Relaxed structures from a DFT study of NH2 adsorbed on Cu(111)

They can include metastable forms and reference structures, such as a clean host or a free molecule. Learned potentials proposed many of the starting structures, and made any amorphous part.

A slab (Cu64H2N), relaxed in rev-vdW-DF2 with the first 32 atoms held:
67
Lattice="10.2041 0 0 -5.102 8.837 0 0 0 22.5" pbc="T T F"
Cu 1.276 0.736 6
Cu 3.826 0.736 6
Cu 6.378 0.736 6
Cu 8.929 0.736 6
Cu 0 2.946 6
Cu 2.551 2.946 6
Cu 5.102 2.946 6
Cu 7.653 2.946 6
Cu -1.276 5.155 6
Cu 1.275 5.155 6
Cu 3.826 5.155 6
Cu 6.378 5.155 6
Cu -2.551 7.364 6
Cu 0 7.364 6
Cu 2.551 7.364 6
Cu 5.102 7.364 6
Cu 0 0 8.083
Cu 2.551 0 8.083
Cu 5.102 0 8.083
Cu 7.653 0 8.083
Cu -1.276 2.209 8.083
Cu 1.275 2.209 8.083
Cu 3.826 2.209 8.083
Cu 6.378 2.209 8.083
Cu -2.551 4.418 8.083
Cu 0 4.418 8.083
Cu 2.551 4.418 8.083
Cu 5.102 4.418 8.083
Cu -3.827 6.628 8.083
Cu -1.276 6.628 8.083
Cu 1.276 6.628 8.083
Cu 3.826 6.628 8.083
Cu 7.624 1.492 10.14
Cu -1.305 3.693 10.141
Cu 1.241 3.703 10.133
Cu 3.807 3.702 10.137
Cu 6.351 3.694 10.139
Cu -2.58 5.903 10.127
Cu -0.032 5.913 10.142
Cu 2.523 5.915 10.149
Cu 5.076 5.911 10.143
Cu 1.248 8.123 10.146
Cu 3.801 8.123 10.146
Cu 0.003 1.477 10.19
Cu 2.521 1.484 10.179
Cu 5.042 1.479 10.191
Cu -3.855 8.136 10.162
Cu -1.305 8.139 10.161
Cu 2.517 3.053 12.141
Cu -2.588 7.315 12.139
Cu 6.352 0.763 12.206
Cu 8.884 0.764 12.206
Cu -0.042 2.993 12.2
Cu 5.077 2.997 12.197
Cu 7.618 2.969 12.207
Cu -1.307 5.171 12.205
Cu 1.233 5.197 12.211
Cu 3.795 5.198 12.211
Cu 6.341 5.17 12.205
Cu -0.026 7.382 12.193
Cu 2.516 7.394 12.213
Cu 5.055 7.378 12.192
Cu 3.816 0.783 12.349
Cu 1.213 0.76 12.356
N 2.518 0.753 13.842
H -2.563 8.764 14.446
H 2.505 1.572 14.456

A slab (Cu64H2N), relaxed in rev-vdW-DF2 with the first 32 atoms held:
67
Lattice="10.2041 0 0 -5.102 8.837 0 0 0 22.5" pbc="T T F"
Cu 1.276 0.736 6
Cu 3.826 0.736 6
Cu 6.378 0.736 6
Cu 8.929 0.736 6
Cu 0 2.946 6
Cu 2.551 2.946 6
Cu 5.102 2.946 6
Cu 7.653 2.946 6
Cu -1.276 5.155 6
Cu 1.275 5.155 6
Cu 3.826 5.155 6
Cu 6.378 5.155 6
Cu -2.551 7.364 6
Cu 0 7.364 6
Cu 2.551 7.364 6
Cu 5.102 7.364 6
Cu 0 0 8.083
Cu 2.551 0 8.083
Cu 5.102 0 8.083
Cu 7.653 0 8.083
Cu -1.276 2.209 8.083
Cu 1.275 2.209 8.083
Cu 3.826 2.209 8.083
Cu 6.378 2.209 8.083
Cu -2.551 4.418 8.083
Cu 0 4.418 8.083
Cu 2.551 4.418 8.083
Cu 5.102 4.418 8.083
Cu -3.827 6.628 8.083
Cu -1.276 6.628 8.083
Cu 1.276 6.628 8.083
Cu 3.826 6.628 8.083
Cu -0.027 1.488 10.15
Cu 7.621 1.48 10.133
Cu -1.298 3.706 10.133
Cu 1.251 3.702 10.141
Cu -0.037 5.914 10.141
Cu 2.512 5.914 10.128
Cu -1.306 8.117 10.141
Cu 1.236 8.121 10.141
Cu 3.797 8.111 10.141
Cu 2.524 1.488 10.151
Cu 5.07 1.519 10.191
Cu 3.816 3.689 10.165
Cu 6.343 3.701 10.175
Cu -2.608 5.895 10.192
Cu 5.09 5.896 10.165
Cu -3.854 8.116 10.15
Cu 7.694 2.921 12.137
Cu 3.725 5.213 12.141
Cu 3.786 0.745 12.208
Cu 6.358 0.736 12.199
Cu 8.908 0.74 12.21
Cu 1.244 0.754 12.216
Cu -0.014 2.961 12.21
Cu 2.505 2.96 12.196
Cu -1.286 5.17 12.199
Cu 1.229 5.178 12.205
Cu -2.58 7.392 12.208
Cu -0.037 7.385 12.209
Cu 2.508 7.392 12.205
Cu 5.066 7.395 12.196
Cu 5.065 2.929 12.345
Cu 6.372 5.192 12.347
N 5.698 4.07 13.827
H 6.405 3.66 14.443
H 4.981 4.479 14.432

A slab (Cu64H2N), relaxed in rev-vdW-DF2 with the first 32 atoms held:
67
Lattice="10.2041 0 0 -5.102 8.837 0 0 0 22.5" pbc="T T F"
Cu 1.276 0.736 6
Cu 3.826 0.736 6
Cu 6.378 0.736 6
Cu 8.929 0.736 6
Cu 0 2.946 6
Cu 2.551 2.946 6
Cu 5.102 2.946 6
Cu 7.653 2.946 6
Cu -1.276 5.155 6
Cu 1.275 5.155 6
Cu 3.826 5.155 6
Cu 6.378 5.155 6
Cu -2.551 7.364 6
Cu 0 7.364 6
Cu 2.551 7.364 6
Cu 5.102 7.364 6
Cu 0 0 8.083
Cu 2.551 0 8.083
Cu 5.102 0 8.083
Cu 7.653 0 8.083
Cu -1.276 2.209 8.083
Cu 1.275 2.209 8.083
Cu 3.826 2.209 8.083
Cu 6.378 2.209 8.083
Cu -2.551 4.418 8.083
Cu 0 4.418 8.083
Cu 2.551 4.418 8.083
Cu 5.102 4.418 8.083
Cu -3.827 6.628 8.083
Cu -1.276 6.628 8.083
Cu 1.276 6.628 8.083
Cu 3.826 6.628 8.083
Cu -0.023 1.495 10.133
Cu 2.526 1.492 10.142
Cu 1.238 3.704 10.141
Cu 3.787 3.704 10.128
Cu -0.03 5.907 10.141
Cu 2.512 5.911 10.141
Cu 5.072 5.902 10.142
Cu -3.853 8.116 10.15
Cu 3.795 8.107 10.133
Cu 5.09 1.48 10.164
Cu 7.618 1.492 10.176
Cu -1.333 3.685 10.192
Cu 6.365 3.687 10.164
Cu -2.578 5.906 10.151
Cu -1.303 8.116 10.151
Cu 1.243 8.146 10.191
Cu 8.969 0.712 12.137
Cu 5.001 3.003 12.14
Cu 1.259 0.752 12.21
Cu 3.779 0.75 12.196
Cu -0.013 2.96 12.2
Cu 2.504 2.969 12.205
Cu -1.305 5.182 12.208
Cu 1.238 5.175 12.21
Cu 3.782 5.182 12.205
Cu 6.341 5.186 12.196
Cu -2.583 7.381 12.216
Cu -0.041 7.372 12.208
Cu 2.531 7.366 12.199
Cu 5.08 7.368 12.211
Cu 6.337 0.721 12.344
Cu 7.644 2.983 12.35
N 6.964 1.862 13.828
H 7.674 1.452 14.441
H 6.25 2.272 14.436
